Relaxed surfaces of KVH6SO9 (P21)

Miller indices refer to the conventional cell with roughly a = 6.3 Å, b = 10.0 Å, c = 6.6 Å, beta = 107.1°. A slab's termination, or an adsorbate's site, needn't be the most stable one. Unless it was free, the lattice is the bulk crystal's, which may come from another functional.

A (001) slab (24 H, 4 K, 36 O, 4 S and 4 V atoms), relaxed in r2SCAN+rVV10:
72
Lattice="6.1806 0 0 0 9.5087 0 0 0 26.9854" pbc="T T F"
O 5.101 8.923 7.722
H 4.343 1.309 7.842
O 1.923 7.462 8.129
O 4.059 2.063 8.391
H 5.736 3.782 8.464
K 2.776 4.9 8.636
O 4.844 6.67 8.647
H 2.564 1.173 8.934
H 5.799 5.275 8.94
S 4.982 8.106 8.899
O 0.034 4.386 9.047
O 1.771 0.611 9.065
H 4.664 1.98 9.16
H 1.043 1.141 9.459
V 1.906 8.06 9.605
O 6.156 8.321 9.847
O 3.82 8.587 9.756
O 6.001 1.968 10.288
O 2.067 6.703 10.56
O 1.907 3.559 10.883
O 4.233 3.847 10.978
V 6.149 3.338 11.201
H 0.873 5.892 11.317
H 3.501 6.738 11.534
H 2.217 0.578 11.644
O 1.812 9.199 11.647
O 0.142 5.354 11.718
S 3.074 3.387 11.829
H 5.509 5.936 11.825
O 3.218 1.974 12.174
O 4.257 6.853 12.151
K 5.297 0.003 12.272
H 2.221 8.774 12.421
O 6.131 2.807 12.711
O 2.93 4.246 12.985
H 3.897 6.583 13.011
H 2.283 1.829 13.975
O 3.251 9.001 14.001
O 0.05 7.561 14.274
H 3.96 4.02 14.565
K 0.883 4.758 14.714
O 1.924 2.099 14.834
O 2.963 6.729 14.811
H 0.672 1.181 15.16
S 3.106 8.141 15.156
O 6.038 0.6 15.267
O 4.369 4.445 15.339
H 3.964 5.332 15.342
H 2.68 1.984 15.451
H 5.307 1.138 15.669
V 0.032 8.092 15.785
O 1.947 8.602 16.008
O 4.274 8.314 16.102
O 4.113 1.949 16.425
O 0.179 6.723 16.698
O 0.024 3.567 17.138
O 2.361 3.832 17.229
V 4.274 3.306 17.38
H 5.137 5.895 17.526
H 1.516 6.735 17.826
O 4.41 5.366 17.92
O 6.147 9.14 17.939
H 0.382 0.521 18.045
S 1.198 3.352 18.086
H 3.616 5.927 18.051
K 3.404 0.145 18.35
O 1.337 1.916 18.338
H 0.445 8.536 18.521
O 2.121 6.817 18.595
O 4.258 2.708 18.857
H 1.837 6.063 19.143
O 1.08 4.168 19.264

A (100) slab (24 H, 4 K, 36 O, 4 S and 4 V atoms), relaxed in r2SCAN+rVV10:
72
Lattice="6.4646 0 0 0 9.5087 0 0 0 28.1331" pbc="T T F"
O 3.62 1.346 7.818
H 3.354 5.865 8.113
H 5.01 2.398 8.206
O 1.272 1.146 8.477
H 0.049 2.458 8.636
S 2.569 1.756 8.733
O 5.651 2.9 8.746
H 3.399 4.367 8.693
O 3.88 5.277 8.667
O 2.438 3.225 8.846
K 5.624 0.007 9.911
H 5.111 3.54 10.036
O 3.437 7.435 9.997
O 3.061 1.258 10.126
V 4.294 6.121 10.445
O 5.804 6.639 10.594
O 4.753 4.103 10.802
H 2.264 8.37 10.832
O 0.748 1.924 11.431
H 4.137 3.567 11.359
O 1.671 8.89 11.417
V 2.231 1.429 11.815
O 3.423 5.904 12.149
H 1.338 8.289 12.144
K 0.825 4.613 12.221
O 4.134 0.261 12.345
O 2.996 2.808 12.332
H 3.985 8.88 12.719
H 4.763 0.657 12.977
O 0.682 7.332 13.264
H 6.219 7.591 13.385
S 3.955 6.046 13.573
O 1.816 0.817 13.728
O 5.116 5.194 13.748
O 4.248 7.461 13.803
H 3.549 2.736 13.984
H 1.079 7.49 14.149
O 0.38 2.707 14.331
O 5.977 0.44 14.385
O 2.812 5.571 14.406
S 0.673 1.292 14.56
H 4.874 2.836 14.748
O 3.946 2.578 14.869
H 6.33 5.412 15.156
H 0.643 4.125 15.414
O 0.494 5.015 15.788
O 1.632 7.562 15.801
K 3.803 9.367 15.912
O 1.205 1.15 15.984
H 3.29 3.535 15.989
V 2.397 6.184 16.318
O 2.957 4.136 16.716
O 3.88 6.678 16.702
H 0.492 8.321 16.774
H 2.364 3.616 17.301
O 6.34 8.858 17.331
O 5.289 1.885 17.539
V 0.334 1.367 17.688
O 1.567 6.012 18.007
O 1.191 2.681 18.136
H 5.982 8.294 18.097
K 5.468 4.761 18.222
O 2.19 7.98 19.287
S 2.059 6.511 19.4
O 5.442 7.654 19.387
H 1.229 9.122 19.441
O 0.749 0.523 19.467
H 4.579 7.213 19.497
O 3.356 5.901 19.656
H 6.083 7.153 19.928
H 1.274 1.111 20.02
O 1.008 6.1 20.315

A (010) slab (24 H, 4 K, 36 O, 4 S and 4 V atoms), relaxed in r2SCAN+rVV10 with the first 40 atoms held:
72
Lattice="6.1806 0 0 -1.9209 6.1726 0 0 0 34.525" pbc="T T F"
H 0.632 1.601 12.482
H 5.277 2.106 12.534
O -0.183 1.689 13.062
H 0.331 4.292 13.068
K 3.417 5.027 13.627
O -0.063 4.295 13.963
O 3.237 0.484 14.184
H 0.347 5.078 14.377
O 1.916 2.478 14.562
O 4.245 2.597 14.854
S 3.083 1.652 15.031
V 0.006 2.314 15.095
O 0.018 0.795 15.62
O 2.351 4.846 16.318
O 2.943 1.31 16.448
O 0.163 3.214 16.469
H 1.609 4.227 16.478
H 1.986 5.713 16.56
H 3.628 4.572 17.236
H -1.018 4.066 17.289
H 3.929 1.881 17.823
O 4.442 4.484 17.816
K 0.842 1.145 18.381
O 4.323 1.878 18.718
O 1.023 5.688 18.938
H 3.913 1.095 19.131
O 2.344 3.695 19.316
O 0.015 3.575 19.609
V 4.254 3.858 19.849
S 1.177 4.521 19.786
O 4.242 5.377 20.375
O 1.909 1.327 21.073
H 2.651 1.945 21.232
O 4.097 2.958 21.223
O 1.316 4.862 21.203
H 2.273 0.46 21.315
H 0.632 1.601 21.991
H 5.277 2.106 22.043
O -0.183 1.689 22.57
H 0.331 4.292 22.577
O 4.81 0.5 7.872
H 4.553 1.429 8.023
H 3.892 3.648 7.958
H 2.226 6.167 8.365
O 4.426 3.149 8.587
K 0.913 1.204 9.096
O 0.805 5.503 9.404
O 2.288 3.661 9.842
V 4.233 3.773 10.348
O 0.018 3.429 10.422
S 1.12 4.452 10.353
O 4.24 5.341 10.713
O 1.901 1.278 11.623
H 2.658 1.897 11.734
O 4.02 2.884 11.737
O 1.363 4.949 11.713
H 2.293 0.409 11.813
K 3.38 4.978 23.093
O -0.075 4.291 23.468
O 3.221 0.454 23.69
H 0.32 5.088 23.872
O 1.88 2.434 24.075
O 4.221 2.577 24.328
S 3.056 1.612 24.557
V -0.05 2.273 24.552
O -0.094 0.781 25.075
O 2.948 1.29 25.961
O 0.204 3.183 25.991
O 2.079 4.927 26.03
H 0.872 3.944 26.051
H 1.814 5.86 26.17
H 2.757 4.724 26.682

A (001) slab (36 H, 6 K, 54 O, 6 S and 6 V atoms), relaxed in r2SCAN+rVV10 with the first 42 atoms held:
108
Lattice="6.1806 0 0 0 9.5087 0 0 0 33.1581" pbc="T T F"
O 6.163 2.768 12.697
O 2.943 4.204 13.008
H 3.907 6.582 13.033
H 2.273 1.828 13.953
O 3.237 8.959 13.977
O 0.018 7.522 14.288
H 3.913 4.012 14.588
K 0.842 4.762 14.638
O 1.909 2.07 14.819
O 2.943 6.694 14.803
H 0.632 1.152 15.094
S 3.083 8.111 15.144
O 5.998 0.572 15.182
H 2.651 1.91 15.438
O 4.323 4.425 15.371
H 3.929 5.32 15.374
H 5.277 1.1 15.599
V 0.006 8.048 15.807
O 1.916 8.581 15.971
O 4.245 8.288 16.09
O 4.097 1.919 16.451
O 0.163 6.674 16.707
O 0.015 3.534 17.068
O 2.344 3.826 17.187
V 4.254 3.294 17.351
H 5.163 5.854 17.559
H 1.609 6.664 17.72
H 0.331 0.566 17.784
O 6.117 9.179 17.787
S 1.177 3.357 18.014
O 4.442 5.326 17.976
H 3.628 5.906 18.064
O 2.351 6.824 18.339
O 1.316 1.94 18.355
K 3.417 0.007 18.52
H 0.347 8.766 18.571
O 4.242 2.768 18.87
O 1.023 4.204 19.181
H 1.986 6.582 19.205
H 0.352 1.828 20.125
O 1.316 8.959 20.15
O 4.277 7.522 20.461
O 5.108 8.899 7.727
H 4.345 1.287 7.838
O 1.933 7.431 8.137
O 4.061 2.04 8.388
H 5.763 3.771 8.466
K 2.795 4.875 8.643
O 4.853 6.645 8.652
H 2.573 1.143 8.928
H 5.816 5.265 8.945
S 4.991 8.082 8.904
O 1.78 0.58 9.057
O 0.052 4.376 9.056
H 4.671 1.961 9.153
H 1.052 1.111 9.448
V 1.916 8.032 9.613
O 3.829 8.559 9.762
O 6.165 8.296 9.85
O 6.017 1.955 10.269
O 2.074 6.677 10.572
O 1.927 3.544 10.892
O 4.251 3.828 10.995
V 6.168 3.315 11.193
H 0.882 5.871 11.326
H 2.222 0.556 11.628
H 3.504 6.702 11.552
O 1.819 9.177 11.639
O 0.154 5.329 11.73
S 3.091 3.36 11.84
H 5.515 5.906 11.838
O 3.232 1.945 12.174
O 4.266 6.816 12.162
K 5.308 9.474 12.285
H 2.225 8.765 12.423
H 2.034 4.01 20.735
K 5.132 4.719 20.873
O 6.174 2.061 20.996
O 1.028 6.699 20.984
H 4.925 1.152 21.32
S 1.169 8.114 21.318
O 4.106 0.575 21.428
O 2.441 4.423 21.519
H 2.038 5.311 21.53
H 0.755 1.948 21.606
H 3.378 1.117 21.832
V 4.273 8.07 21.965
O 0.009 8.582 22.163
O 2.332 8.299 22.266
O 2.186 1.922 22.586
O 4.423 6.709 22.889
O 4.275 3.542 23.308
O 0.431 3.804 23.396
V 2.344 3.277 23.545
H 3.208 5.865 23.71
H 5.769 6.715 24.005
O 2.479 5.335 24.101
O 4.208 9.13 24.102
H 4.624 0.51 24.213
H 1.686 5.897 24.23
S 5.449 3.327 24.254
K 1.464 0.121 24.515
O 5.587 1.89 24.506
H 4.677 8.525 24.692
O 0.199 6.795 24.77
O 2.326 2.676 25.021
H 6.095 6.042 25.32
O 5.333 4.145 25.431
